Relaxed point defects in Zn7TeSe7Be (P3m1)

Each is one defect in a periodic cell, named by the atoms that it adds and removes. Nearby atoms may have rearranged, and its site needn't be the most stable one. Unless it was free, the lattice is the bulk crystal's, which may come from another functional.

Zn in place of one Te atom (Be7Se49Te6Zn50, charge -2), loosely relaxed in r2SCAN:
112
Lattice="-7.9983 -6.9267 0 -9.9979 3.4634 0 -1.9996 3.4634 -26.3254" pbc="T T T"
Zn -9.96 -1.197 -26.287
Zn -12.005 2.279 -26.3
Zn -9.979 5.746 -26.308
Zn -13.93 -1.191 -26.213
Zn -16.085 2.256 -26.241
Zn -8.065 2.254 -26.233
Zn -3.997 2.3 -26.219
Zn -9.618 -0.905 -24.039
Te -12.235 2.332 -23.701
Te -9.838 5.672 -23.699
Te -13.655 -1.254 -23.591
Te -16.441 2.211 -23.624
Te -8.251 2.153 -23.614
Te -3.992 2.496 -23.622
Zn -6.004 1.144 -22.785
Zn -14.297 1.085 -22.744
Zn -7.774 4.499 -22.68
Zn -11.99 4.647 -22.73
Zn -8.738 -2.578 -22.483
Zn -10.451 0.767 -22.538
Zn -11.11 -1.776 -22.4
Se -14.016 1.172 -20.221
Se -5.986 1.167 -20.223
Se -11.975 4.641 -20.21
Se -7.967 4.626 -20.186
Se -11.954 -2.265 -20.09
Se -7.996 -2.303 -20.065
Se -10.01 1.19 -20.074
Zn -17.976 -1.157 -19.355
Zn -13.985 -1.124 -19.383
Zn -5.982 -1.137 -19.379
Zn -12.025 2.331 -19.386
Zn -7.975 2.319 -19.382
Zn -3.99 2.312 -19.403
Zn -9.976 -1.123 -19.248
Se -17.979 -1.169 -16.861
Se -13.997 -1.142 -16.877
Se -5.985 -1.15 -16.872
Se -12.005 2.32 -16.878
Se -7.974 2.309 -16.876
Se -3.992 2.307 -16.886
Se -9.986 -1.147 -16.783
Zn -12.009 -2.311 -16.057
Zn -9.989 1.189 -16.055
Zn -11.991 4.63 -16.053
Zn -15.979 -2.314 -16.049
Zn -7.971 -2.314 -16.048
Zn -13.989 1.163 -16.044
Zn -5.979 1.157 -16.048
Se -15.994 -2.309 -13.575
Se -12.001 -2.31 -13.578
Se -7.988 -2.313 -13.57
Se -13.995 1.153 -13.571
Se -9.996 1.162 -13.575
Se -5.99 1.155 -13.575
Se -1.999 1.158 -13.58
Zn -9.997 -1.162 -12.754
Zn -17.997 -1.163 -12.741
Zn -14 -1.162 -12.741
Zn -5.996 -1.156 -12.74
Zn -12 2.307 -12.747
Zn -7.996 2.303 -12.748
Zn -3.995 2.308 -12.742
Se -7.992 -4.624 -10.279
Se -13.993 -1.158 -10.283
Se -9.994 -1.158 -10.289
Se -5.991 -1.158 -10.281
Se -11.992 2.306 -10.286
Se -7.991 2.304 -10.287
Se -3.993 2.303 -10.282
Be -15.988 -2.308 -9.618
Be -11.99 -2.306 -9.629
Be -7.993 -2.3 -9.623
Be -13.988 1.161 -9.626
Be -9.992 1.159 -9.627
Be -5.989 1.159 -9.625
Be -1.993 1.157 -9.619
Se -15.993 -2.316 -7.396
Se -11.996 -2.316 -7.41
Se -7.997 -2.302 -7.4
Se -2.001 1.147 -7.396
Se -13.997 1.151 -7.406
Se -10.005 1.15 -7.406
Se -5.99 1.152 -7.405
Zn -8 -4.621 -6.553
Zn -13.991 -1.161 -6.551
Zn -8.003 2.285 -6.557
Zn -11.997 -4.62 -6.537
Zn -10.009 -1.161 -6.548
Zn -5.992 -1.157 -6.542
Zn -12.005 2.294 -6.533
Se -12 -4.615 -4.113
Se -7.991 -4.614 -4.138
Se -5.982 -1.159 -4.118
Se -13.976 -1.147 -4.127
Se -10.027 -1.148 -4.126
Se -12.002 2.296 -4.111
Se -7.985 2.263 -4.136
Zn -9.99 -5.772 -3.267
Zn -15.97 -2.335 -3.331
Zn -8.012 -2.272 -3.285
Zn -12.005 -2.317 -3.207
Zn -4 -2.312 -3.198
Zn -5.979 1.141 -3.207
Zn -9.997 1.163 -3.232
Se -9.978 -5.801 -0.87
Se -15.984 -2.378 -0.943
Se -8.03 -2.303 -0.902
Se -12.037 -2.33 -0.778
Se -4.017 -2.334 -0.767
Se -10.004 1.143 -0.81
Se -5.949 1.119 -0.779

Zn in place of one Te atom (Be7Se49Te6Zn50, charge +1, atomic moments summing to 0.5 μB), relaxed in r2SCAN:
112
Lattice="-7.9983 -6.9267 0 -9.9979 3.4634 0 -1.9996 3.4634 -26.3254" pbc="T T T"
Zn -13.977 -1.154 -26.322
Zn -16.033 2.319 -26.321
Zn -3.988 2.323 -26.316
Zn -10.001 5.778 -26.31
Zn -9.964 -1.039 -24.017
Te -13.811 -1.262 -23.659
Te -12.078 2.151 -23.688
Te -8.076 2.217 -23.693
Te -16.185 2.341 -23.652
Te -3.877 2.384 -23.657
Te -9.948 5.878 -23.653
Zn -14.193 1.068 -22.599
Zn -5.944 1.228 -22.593
Zn -11.896 4.516 -22.635
Zn -7.934 4.582 -22.59
Zn -11.648 -2.22 -22.494
Zn -8.296 -2.207 -22.474
Zn -10.059 1.12 -22.45
Se -14.032 1.139 -20.17
Se -5.99 1.157 -20.167
Se -11.988 4.585 -20.194
Se -7.991 4.597 -20.167
Se -11.963 -2.309 -20.11
Se -8.039 -2.315 -20.095
Se -10.005 1.117 -20.081
Zn -18.009 -1.199 -19.319
Zn -14.002 -1.163 -19.314
Zn -6.012 -1.156 -19.313
Zn -12.033 2.295 -19.316
Zn -7.982 2.3 -19.294
Zn -3.978 2.278 -19.319
Zn -10.004 -1.186 -19.187
Se -17.994 -1.168 -16.881
Se -13.996 -1.167 -16.875
Se -6 -1.163 -16.874
Se -12.004 2.302 -16.879
Se -7.997 2.294 -16.862
Se -3.99 2.299 -16.88
Se -10.001 -1.161 -16.788
Zn -15.997 -2.316 -16.031
Zn -12.013 -2.327 -16.006
Zn -7.983 -2.323 -16.015
Zn -13.994 1.147 -16.03
Zn -10.005 1.169 -16.009
Zn -5.983 1.15 -16.028
Zn -11.992 4.616 -16.029
Se -16 -2.311 -13.588
Se -12.003 -2.312 -13.57
Se -7.992 -2.315 -13.576
Se -13.999 1.15 -13.586
Se -10.002 1.157 -13.571
Se -5.996 1.152 -13.585
Se -2 1.153 -13.587
Zn -17.999 -1.164 -12.737
Zn -14.009 -1.163 -12.736
Zn -9.995 -1.164 -12.744
Zn -5.997 -1.159 -12.736
Zn -12.007 2.304 -12.74
Zn -8.001 2.304 -12.742
Zn -3.998 2.302 -12.738
Se -7.995 -4.623 -10.28
Se -13.997 -1.156 -10.282
Se -9.996 -1.156 -10.285
Se -5.995 -1.157 -10.28
Se -11.996 2.307 -10.284
Se -7.995 2.307 -10.287
Se -3.997 2.305 -10.281
Be -15.991 -2.305 -9.628
Be -11.993 -2.302 -9.633
Be -7.994 -2.3 -9.629
Be -13.992 1.163 -9.631
Be -9.992 1.161 -9.633
Be -5.994 1.162 -9.631
Be -1.997 1.16 -9.63
Se -15.994 -2.311 -7.386
Se -12.002 -2.308 -7.394
Se -7.996 -2.306 -7.388
Se -14.001 1.159 -7.392
Se -10.002 1.154 -7.393
Se -5.999 1.161 -7.392
Se -2.002 1.155 -7.389
Zn -12.001 -4.617 -6.567
Zn -8 -4.625 -6.573
Zn -13.999 -1.153 -6.566
Zn -10.006 -1.16 -6.572
Zn -5.998 -1.147 -6.567
Zn -12.003 2.303 -6.567
Zn -8.007 2.297 -6.567
Se -12.006 -4.611 -4.106
Se -7.996 -4.609 -4.118
Se -13.99 -1.148 -4.105
Se -10.013 -1.143 -4.111
Se -5.982 -1.147 -4.105
Se -11.99 2.304 -4.106
Se -7.997 2.3 -4.107
Zn -9.997 -5.766 -3.339
Zn -15.99 -2.306 -3.337
Zn -11.999 -2.307 -3.279
Zn -7.999 -2.283 -3.349
Zn -3.987 -2.303 -3.279
Zn -9.99 1.165 -3.274
Zn -5.998 1.16 -3.278
Se -10.003 -5.776 -0.867
Se -15.993 -2.316 -0.865
Se -8.006 -2.267 -0.88
Se -12.027 -2.3 -0.802
Se -3.989 -2.295 -0.806
Se -9.994 1.161 -0.8
Se -5.991 1.175 -0.799
Zn -8 -4.595 -0.175
Zn -10.012 -1.164 -0.031
Zn -6.008 -1.153 -0.048

Zn in place of one Te atom (Be7Se49Te6Zn50, charge -1, atomic moments summing to 0.6 μB), loosely relaxed in r2SCAN:
112
Lattice="-7.9983 -6.9267 0 -9.9979 3.4634 0 -1.9996 3.4634 -26.3254" pbc="T T T"
Zn -16.074 2.275 -26.268
Zn -12.006 2.271 -26.311
Zn -8.061 2.256 -26.274
Zn -9.997 5.771 -26.311
Zn -13.941 -1.186 -26.246
Zn -3.987 2.321 -26.243
Zn -9.612 -0.909 -24.107
Te -12.166 2.255 -23.678
Te -9.884 5.784 -23.665
Te -13.695 -1.269 -23.609
Te -8.22 2.164 -23.627
Te -16.372 2.288 -23.623
Te -3.913 2.498 -23.626
Zn -14.275 1.078 -22.704
Zn -5.966 1.226 -22.728
Zn -7.846 4.536 -22.655
Zn -11.948 4.585 -22.694
Zn -11.2 -1.917 -22.498
Zn -10.321 0.779 -22.479
Zn -8.614 -2.39 -22.409
Se -14.033 1.155 -20.211
Se -5.995 1.161 -20.218
Se -11.99 4.609 -20.203
Se -7.986 4.609 -20.182
Se -11.959 -2.276 -20.119
Se -10.018 1.146 -20.066
Se -8.019 -2.315 -20.034
Zn -13.992 -1.15 -19.365
Zn -12.037 2.306 -19.355
Zn -7.982 2.305 -19.354
Zn -3.995 2.313 -19.392
Zn -18.001 -1.194 -19.331
Zn -5.988 -1.137 -19.346
Zn -10.01 -1.156 -19.191
Se -17.989 -1.173 -16.862
Se -13.999 -1.155 -16.885
Se -5.992 -1.154 -16.87
Se -12.012 2.315 -16.877
Se -7.987 2.301 -16.877
Se -3.994 2.303 -16.902
Se -9.998 -1.152 -16.764
Zn -15.986 -2.316 -16.043
Zn -12.017 -2.322 -16.039
Zn -7.977 -2.319 -16.035
Zn -13.994 1.151 -16.04
Zn -10.002 1.187 -16.037
Zn -5.981 1.155 -16.043
Zn -11.998 4.626 -16.039
Se -15.997 -2.309 -13.583
Se -12.005 -2.31 -13.577
Se -7.989 -2.313 -13.575
Se -13.999 1.152 -13.581
Se -9.998 1.161 -13.575
Se -5.994 1.154 -13.583
Se -2.001 1.156 -13.581
Zn -9.998 -1.163 -12.751
Zn -17.998 -1.163 -12.74
Zn -14.006 -1.161 -12.739
Zn -5.997 -1.157 -12.739
Zn -12.004 2.305 -12.747
Zn -7.997 2.305 -12.747
Zn -3.998 2.306 -12.743
Se -7.993 -4.626 -10.28
Se -13.994 -1.158 -10.284
Se -9.994 -1.158 -10.29
Se -5.992 -1.158 -10.282
Se -11.993 2.305 -10.29
Se -7.992 2.304 -10.29
Se -3.994 2.301 -10.286
Be -15.988 -2.309 -9.623
Be -11.991 -2.307 -9.634
Be -7.993 -2.302 -9.628
Be -13.988 1.161 -9.631
Be -9.992 1.158 -9.632
Be -5.99 1.159 -9.629
Be -1.995 1.155 -9.624
Se -15.993 -2.317 -7.395
Se -11.999 -2.315 -7.409
Se -7.997 -2.305 -7.399
Se -13.998 1.15 -7.406
Se -1.999 1.148 -7.395
Se -10.005 1.151 -7.405
Se -5.992 1.152 -7.403
Zn -11.996 -4.62 -6.551
Zn -7.999 -4.624 -6.559
Zn -13.993 -1.16 -6.558
Zn -10.01 -1.16 -6.564
Zn -5.993 -1.157 -6.554
Zn -8.003 2.285 -6.564
Zn -12.006 2.294 -6.548
Se -12.005 -4.618 -4.111
Se -7.996 -4.623 -4.133
Se -10.031 -1.15 -4.129
Se -5.971 -1.152 -4.115
Se -13.976 -1.149 -4.121
Se -11.998 2.292 -4.109
Se -7.984 2.264 -4.129
Zn -9.998 -5.779 -3.282
Zn -15.97 -2.334 -3.343
Zn -8.007 -2.277 -3.341
Zn -12.004 -2.321 -3.223
Zn -3.992 -2.314 -3.21
Zn -5.983 1.146 -3.209
Zn -9.993 1.158 -3.246
Se -9.982 -5.791 -0.869
Se -15.98 -2.356 -0.94
Se -8.028 -2.28 -0.935
Se -12.037 -2.323 -0.775
Se -4.005 -2.316 -0.762
Se -10.007 1.141 -0.799
Se -5.97 1.134 -0.761
Zn -7.97 -4.621 -0.038

Be in place of one Se atom (Be8Se48Te7Zn49, charge +2), relaxed in r2SCAN:
112
Lattice="-7.9983 -6.9267 0 -9.9979 3.4634 0 -1.9996 3.4634 -26.3254" pbc="T T T"
Zn -9.949 -1.844 -26.308
Be -9.993 1.334 -24.735
Te -9.986 -1.005 -23.861
Te -14.033 -1.161 -23.707
Te -15.902 2.349 -23.72
Te -12.011 2.356 -23.708
Te -7.983 2.385 -23.718
Te -4.01 2.363 -23.689
Te -10.05 5.89 -23.737
Zn -11.983 -2.22 -22.611
Zn -7.951 -2.171 -22.631
Zn -11.981 4.716 -22.567
Zn -8.09 4.749 -22.553
Zn -14.008 1.096 -22.528
Zn -5.964 1.155 -22.536
Zn -9.985 1.48 -22.313
Se -11.984 -2.267 -20.202
Se -8.005 -2.261 -20.217
Se -12.004 4.65 -20.167
Se -8.009 4.658 -20.159
Se -13.994 1.188 -20.143
Se -6.014 1.196 -20.149
Se -10.002 1.184 -20.021
Zn -9.994 -1.193 -19.28
Zn -18.011 -1.109 -19.323
Zn -13.987 -1.132 -19.316
Zn -6.018 -1.127 -19.317
Zn -4.004 2.347 -19.32
Zn -12.036 2.364 -19.255
Zn -7.978 2.37 -19.257
Se -17.995 -1.128 -16.898
Se -13.992 -1.138 -16.892
Se -9.993 -1.142 -16.87
Se -5.998 -1.137 -16.891
Se -3.998 2.333 -16.893
Se -12.002 2.331 -16.848
Se -7.99 2.334 -16.849
Zn -15.997 -2.273 -16.031
Zn -11.998 -2.289 -16.033
Zn -7.988 -2.288 -16.028
Zn -14.002 1.168 -16.029
Zn -9.993 1.175 -16.03
Zn -5.982 1.173 -16.028
Zn -11.994 4.656 -16.036
Se -15.998 -2.299 -13.592
Se -11.999 -2.303 -13.595
Se -7.997 -2.306 -13.591
Se -14.002 1.163 -13.591
Se -9.997 1.156 -13.592
Se -5.991 1.161 -13.591
Se -1.997 1.163 -13.597
Zn -14.001 -1.151 -12.754
Zn -10 -1.161 -12.753
Zn -12.001 2.307 -12.759
Zn -7.998 2.307 -12.759
Zn -3.995 2.31 -12.75
Zn -17.999 -1.157 -12.742
Zn -6.003 -1.15 -12.748
Se -7.995 -4.628 -10.283
Se -13.992 -1.165 -10.299
Se -9.994 -1.167 -10.294
Se -5.997 -1.166 -10.29
Se -11.997 2.299 -10.301
Se -7.995 2.303 -10.301
Se -3.996 2.297 -10.295
Be -15.985 -2.311 -9.662
Be -11.993 -2.315 -9.666
Be -7.994 -2.313 -9.661
Be -13.988 1.146 -9.665
Be -2 1.147 -9.66
Be -9.994 1.157 -9.673
Be -5.995 1.157 -9.667
Se -15.982 -2.325 -7.408
Se -12.002 -2.329 -7.418
Se -7.998 -2.325 -7.392
Se -13.995 1.129 -7.415
Se -10.011 1.148 -7.426
Se -2.007 1.132 -7.406
Se -5.997 1.153 -7.419
Zn -7.996 -4.669 -6.63
Zn -11.997 -4.631 -6.602
Zn -13.987 -1.177 -6.591
Zn -10.024 -1.158 -6.643
Zn -5.977 -1.154 -6.64
Zn -12.011 2.279 -6.597
Zn -8.014 2.281 -6.631
Se -8.015 2.278 -4.155
Se -7.993 -4.696 -4.115
Se -12.006 -4.648 -4.124
Se -13.947 -1.195 -4.114
Se -5.957 -1.152 -4.145
Se -10.023 -1.147 -4.144
Se -12.016 2.243 -4.119
Zn -7.99 -2.326 -3.937
Zn -10.03 -5.836 -3.359
Zn -15.935 -2.345 -3.361
Zn -11.962 -2.365 -3.264
Zn -4.007 -2.368 -3.267
Zn -9.991 1.167 -3.278
Zn -6.024 1.166 -3.313
Se -10.057 -5.884 -0.882
Se -15.833 -2.37 -0.892
Se -11.729 -2.323 -0.805
Se -4.277 -2.335 -0.816
Se -10.052 1.087 -0.811
Se -6.029 1.061 -0.847
Zn -9.429 -1.224 -0.141
Zn -6.594 -1.247 -0.144
Zn -8.011 2.247 -0.063
Zn -12.018 -4.633 -0.016
Zn -2.2 -1.279 -0.006
Zn -13.809 -1.155 -0.045

Be in place of one Se atom (Be8Se48Te7Zn49, charge -2), relaxed in r2SCAN:
112
Lattice="-7.9983 -6.9267 0 -9.9979 3.4634 0 -1.9996 3.4634 -26.3254" pbc="T T T"
Zn -8.703 1.995 -26.085
Te -13.972 -1.16 -23.719
Te -9.957 -1.161 -23.665
Te -15.961 2.288 -23.731
Te -11.961 2.302 -23.75
Te -3.98 2.3 -23.698
Te -9.99 5.775 -23.693
Te -7.984 2.296 -23.552
Zn -13.951 1.165 -22.652
Zn -11.969 -2.312 -22.626
Zn -7.968 -2.3 -22.602
Zn -10.025 1.146 -22.554
Zn -5.944 1.111 -22.609
Zn -11.978 4.572 -22.637
Zn -7.98 4.657 -22.608
Se -13.993 1.15 -20.167
Se -11.995 4.616 -20.158
Se -11.999 -2.317 -20.149
Se -7.984 -2.313 -20.134
Se -10.011 1.143 -20.096
Se -5.99 1.146 -20.14
Se -7.995 4.628 -20.138
Zn -7.998 2.307 -19.354
Zn -18.002 -1.163 -19.331
Zn -13.991 -1.158 -19.338
Zn -9.999 -1.18 -19.328
Zn -5.988 -1.164 -19.333
Zn -12.016 2.306 -19.33
Zn -3.997 2.297 -19.338
Se -17.994 -1.158 -16.86
Se -13.998 -1.159 -16.864
Se -9.998 -1.162 -16.855
Se -5.994 -1.162 -16.862
Se -12 2.308 -16.858
Se -7.991 2.304 -16.873
Se -3.997 2.303 -16.863
Zn -15.996 -2.313 -16.039
Zn -12.001 -2.311 -16.039
Zn -7.991 -2.305 -16.036
Zn -13.993 1.15 -16.036
Zn -9.992 1.159 -16.044
Zn -5.992 1.151 -16.039
Zn -11.992 4.622 -16.033
Se -16.004 -2.313 -13.586
Se -12.008 -2.314 -13.587
Se -8.002 -2.31 -13.581
Se -14.004 1.149 -13.584
Se -10.009 1.146 -13.588
Se -6.009 1.152 -13.585
Se -2.007 1.154 -13.581
Zn -18.002 -1.162 -12.736
Zn -14.009 -1.165 -12.737
Zn -10.009 -1.168 -12.739
Zn -6.003 -1.16 -12.736
Zn -12.008 2.3 -12.742
Zn -8.017 2.298 -12.743
Zn -4.011 2.301 -12.739
Se -8.01 -4.635 -10.289
Se -14.011 -1.161 -10.293
Se -10.018 -1.158 -10.292
Se -6.01 -1.164 -10.288
Se -12.016 2.299 -10.296
Se -8.008 2.298 -10.297
Se -4.018 2.296 -10.293
Be -15.994 -2.318 -9.613
Be -12.022 -2.318 -9.617
Be -8.012 -2.31 -9.612
Be -2.024 1.148 -9.614
Be -14.012 1.155 -9.603
Be -10.014 1.175 -9.615
Be -6.009 1.15 -9.602
Se -15.988 -2.328 -7.406
Se -12.04 -2.335 -7.411
Se -8.028 -2.327 -7.412
Se -14.03 1.147 -7.39
Se -6.017 1.137 -7.389
Se -2.04 1.143 -7.407
Se -10.025 1.189 -7.408
Zn -8.013 -4.671 -6.561
Zn -10.046 -1.143 -6.612
Zn -12.025 -4.636 -6.49
Zn -14.008 -1.157 -6.5
Zn -6.043 -1.173 -6.489
Zn -12.045 2.303 -6.499
Zn -8.008 2.29 -6.502
Se -8.001 -4.669 -4.181
Se -10.085 -1.086 -4.229
Se -12.016 -4.614 -4.065
Se -6.121 -1.202 -4.091
Se -13.991 -1.144 -4.084
Se -12.082 2.322 -4.078
Se -7.992 2.293 -4.089
Zn -16.001 -2.295 -3.278
Zn -10.042 1.184 -3.284
Zn -9.972 -5.743 -3.209
Zn -11.968 -2.279 -3.211
Zn -4.108 -2.283 -3.201
Zn -6 1.084 -3.206
Zn -8.248 -2.346 -3.105
Be -8.208 -2.526 -0.99
Se -9.826 -5.665 -0.78
Se -15.729 -2.369 -0.85
Se -11.678 -2.224 -0.794
Se -4.204 -2.24 -0.761
Se -5.943 1.019 -0.766
Se -10.052 1.379 -0.849
Zn -9.309 -0.814 -0.199
Zn -11.942 -4.592 -0.126
Zn -7.488 -4.329 -0.064
Zn -13.744 -1.096 -0.117
Zn -2.178 -1.041 -0.054
Zn -7.89 2.285 -0.051

Be in place of one Se atom (Be8Se48Te7Zn49, charge -4), relaxed in r2SCAN:
112
Lattice="-7.9983 -6.9267 0 -9.9979 3.4634 0 -1.9996 3.4634 -26.3254" pbc="T T T"
Te -10.005 -1.053 -23.845
Te -13.992 -1.086 -23.691
Te -16.033 2.354 -23.692
Te -12.03 2.377 -23.677
Te -8.021 2.39 -23.739
Te -4 2.38 -23.672
Te -9.998 5.825 -23.693
Zn -11.912 -2.187 -22.672
Zn -8.103 -2.215 -22.676
Zn -10.004 1.217 -22.686
Zn -6.059 1.245 -22.666
Zn -14 1.24 -22.62
Zn -12.002 4.657 -22.606
Zn -7.989 4.654 -22.621
Se -12.01 -2.262 -20.169
Se -8.009 -2.263 -20.172
Se -9.998 1.194 -20.181
Se -5.999 1.192 -20.167
Se -14.01 1.192 -20.137
Se -11.995 4.684 -20.117
Se -8.006 4.667 -20.129
Zn -10.01 -1.117 -19.386
Zn -6.019 -1.12 -19.364
Zn -11.992 2.349 -19.39
Zn -8.003 2.336 -19.381
Zn -4.018 2.357 -19.353
Zn -17.99 -1.092 -19.327
Zn -14.001 -1.122 -19.34
Se -9.986 -1.137 -16.882
Se -5.995 -1.126 -16.861
Se -11.987 2.328 -16.878
Se -7.995 2.328 -16.872
Se -3.998 2.335 -16.856
Se -17.993 -1.126 -16.842
Se -13.993 -1.132 -16.847
Zn -15.994 -2.29 -16.039
Zn -11.981 -2.275 -16.039
Zn -7.988 -2.277 -16.033
Zn -13.988 1.189 -16.038
Zn -9.99 1.17 -16.049
Zn -5.991 1.185 -16.029
Zn -11.996 4.638 -16.041
Se -15.999 -2.31 -13.576
Se -11.986 -2.307 -13.573
Se -7.995 -2.304 -13.569
Se -1.995 1.15 -13.575
Se -13.996 1.154 -13.573
Se -10.003 1.153 -13.584
Se -6.004 1.164 -13.569
Zn -17.996 -1.16 -12.726
Zn -13.998 -1.165 -12.731
Zn -9.989 -1.156 -12.72
Zn -5.994 -1.154 -12.725
Zn -12.003 2.299 -12.724
Zn -8.014 2.306 -12.722
Zn -3.994 2.305 -12.73
Se -7.986 -4.627 -10.275
Se -13.987 -1.174 -10.283
Se -9.983 -1.171 -10.273
Se -5.992 -1.166 -10.276
Se -11.984 2.288 -10.276
Se -7.991 2.293 -10.272
Se -3.988 2.298 -10.281
Be -15.981 -2.32 -9.596
Be -11.987 -2.317 -9.586
Be -7.984 -2.312 -9.557
Be -13.987 1.14 -9.599
Be -9.982 1.145 -9.592
Be -1.987 1.148 -9.596
Be -5.986 1.151 -9.591
Se -15.983 -2.333 -7.403
Se -11.99 -2.323 -7.391
Se -7.989 -2.329 -7.364
Se -13.988 1.125 -7.406
Se -9.987 1.127 -7.397
Se -5.992 1.127 -7.395
Se -2.002 1.138 -7.403
Zn -7.99 -4.665 -6.452
Zn -12.003 -4.632 -6.516
Zn -13.992 -1.183 -6.503
Zn -11.991 2.278 -6.541
Zn -7.995 2.279 -6.512
Zn -9.998 -1.181 -6.391
Zn -5.979 -1.182 -6.429
Se -11.979 -4.609 -4.118
Se -7.982 -4.591 -4.079
Se -14.006 -1.181 -4.106
Se -6.036 -1.218 -4.052
Se -7.971 2.248 -4.114
Se -11.965 2.266 -4.14
Se -9.878 -1.242 -4.013
Zn -9.959 -5.795 -3.32
Zn -16.036 -2.359 -3.266
Zn -11.951 -2.265 -3.26
Zn -3.996 -2.291 -3.272
Zn -9.984 1.073 -3.256
Zn -5.941 1.091 -3.262
Zn -7.94 -2.361 -2.239
Se -10.101 -5.874 -0.891
Se -16.057 -2.412 -0.844
Se -12.093 -2.263 -0.834
Se -3.94 -2.339 -0.848
Se -10.006 1.133 -0.827
Se -5.926 1.158 -0.834
Zn -8.129 -4.437 -0.556
Zn -6.185 -1.296 -0.4
Zn -9.825 -1.365 -0.275
Zn -11.979 -4.554 -0.058
Be -7.978 -2.367 -0.094
Zn -14.127 -1.172 -0.058
Zn -7.98 2.216 -0.062
Zn -1.977 -1.213 -0.006

Be in place of one Se atom (Be8Se48Te7Zn49, charge +1, atomic moments summing to 0.5 μB), relaxed in r2SCAN:
112
Lattice="-7.9983 -6.9267 0 -9.9979 3.4634 0 -1.9996 3.4634 -26.3254" pbc="T T T"
Zn -9.928 -1.857 -26.298
Be -9.939 1.338 -24.758
Te -9.953 -1.002 -23.853
Te -11.973 2.336 -23.857
Te -10.032 5.86 -23.755
Te -14.007 -1.168 -23.727
Te -15.875 2.332 -23.726
Te -3.987 2.323 -23.703
Te -7.963 2.375 -23.725
Zn -11.954 -2.245 -22.662
Zn -7.927 -2.203 -22.664
Zn -13.906 1.117 -22.591
Zn -5.976 1.151 -22.564
Zn -11.952 4.633 -22.605
Zn -8.062 4.73 -22.58
Zn -10.017 1.516 -22.347
Se -11.984 -2.275 -20.226
Se -7.996 -2.275 -20.229
Se -13.978 1.182 -20.175
Se -6.003 1.181 -20.155
Se -11.994 4.634 -20.182
Se -7.996 4.656 -20.165
Se -9.997 1.191 -20.044
Zn -9.993 -1.187 -19.324
Zn -18.005 -1.124 -19.332
Zn -13.977 -1.131 -19.322
Zn -6.006 -1.146 -19.328
Zn -3.992 2.34 -19.34
Zn -12.032 2.354 -19.263
Zn -7.967 2.364 -19.273
Se -17.995 -1.128 -16.894
Se -13.988 -1.137 -16.886
Se -9.989 -1.138 -16.893
Se -5.996 -1.138 -16.89
Se -7.987 2.332 -16.853
Se -3.994 2.335 -16.898
Se -11.997 2.33 -16.846
Zn -15.995 -2.274 -16.035
Zn -11.989 -2.285 -16.036
Zn -7.99 -2.286 -16.03
Zn -14 1.17 -16.028
Zn -9.989 1.173 -16.029
Zn -5.977 1.173 -16.029
Zn -11.995 4.657 -16.035
Se -16.004 -2.292 -13.594
Se -12.006 -2.299 -13.595
Se -7.999 -2.296 -13.59
Se -14.004 1.165 -13.588
Se -10 1.166 -13.586
Se -5.995 1.171 -13.589
Se -2.001 1.17 -13.595
Zn -10.006 -1.153 -12.75
Zn -18.002 -1.147 -12.738
Zn -14.01 -1.149 -12.742
Zn -6.003 -1.142 -12.744
Zn -12.007 2.316 -12.744
Zn -8.002 2.319 -12.745
Zn -3.997 2.315 -12.738
Se -8.004 -4.614 -10.284
Se -6.008 -1.151 -10.29
Se -14.009 -1.15 -10.286
Se -10.007 -1.15 -10.297
Se -12.007 2.317 -10.288
Se -8.005 2.319 -10.289
Se -4.004 2.31 -10.283
Be -16.008 -2.289 -9.623
Be -12.005 -2.299 -9.644
Be -8.006 -2.3 -9.643
Be -14.008 1.168 -9.634
Be -10.005 1.172 -9.646
Be -6.007 1.164 -9.636
Be -1.997 1.171 -9.625
Se -16.022 -2.297 -7.374
Se -12.024 -2.312 -7.41
Se -8.02 -2.308 -7.406
Se -14.023 1.162 -7.393
Se -10.017 1.169 -7.411
Se -6.013 1.156 -7.396
Se -1.996 1.169 -7.377
Zn -12.011 -4.621 -6.572
Zn -14.01 -1.155 -6.565
Zn -10.024 -1.152 -6.624
Zn -6.039 -1.159 -6.565
Zn -12.021 2.308 -6.577
Zn -8.019 2.302 -6.572
Zn -8.01 -4.59 -6.504
Se -10.054 -1.124 -4.174
Se -12.013 -4.624 -4.115
Se -13.991 -1.157 -4.105
Se -6.061 -1.171 -4.099
Se -12.046 2.295 -4.118
Se -8.034 2.308 -4.119
Se -8.017 -4.533 -4.014
Zn -9.997 -5.783 -3.354
Zn -16.006 -2.295 -3.352
Zn -11.994 -2.32 -3.282
Zn -4.048 -2.307 -3.279
Zn -10.041 1.174 -3.291
Zn -6.017 1.154 -3.325
Zn -8.096 -2.169 -3.115
Se -10.034 -5.921 -0.871
Se -15.818 -2.416 -0.881
Se -6.024 0.996 -0.856
Se -11.713 -2.379 -0.838
Se -4.251 -2.38 -0.821
Zn -9.177 -1.472 -0.761
Se -10.038 0.98 -0.842
Zn -6.604 -1.401 -0.326
Zn -12.021 -4.678 -0.055
Zn -13.777 -1.201 -0.06
Zn -8.028 2.169 -0.112
Zn -2.145 -1.333 -0.043
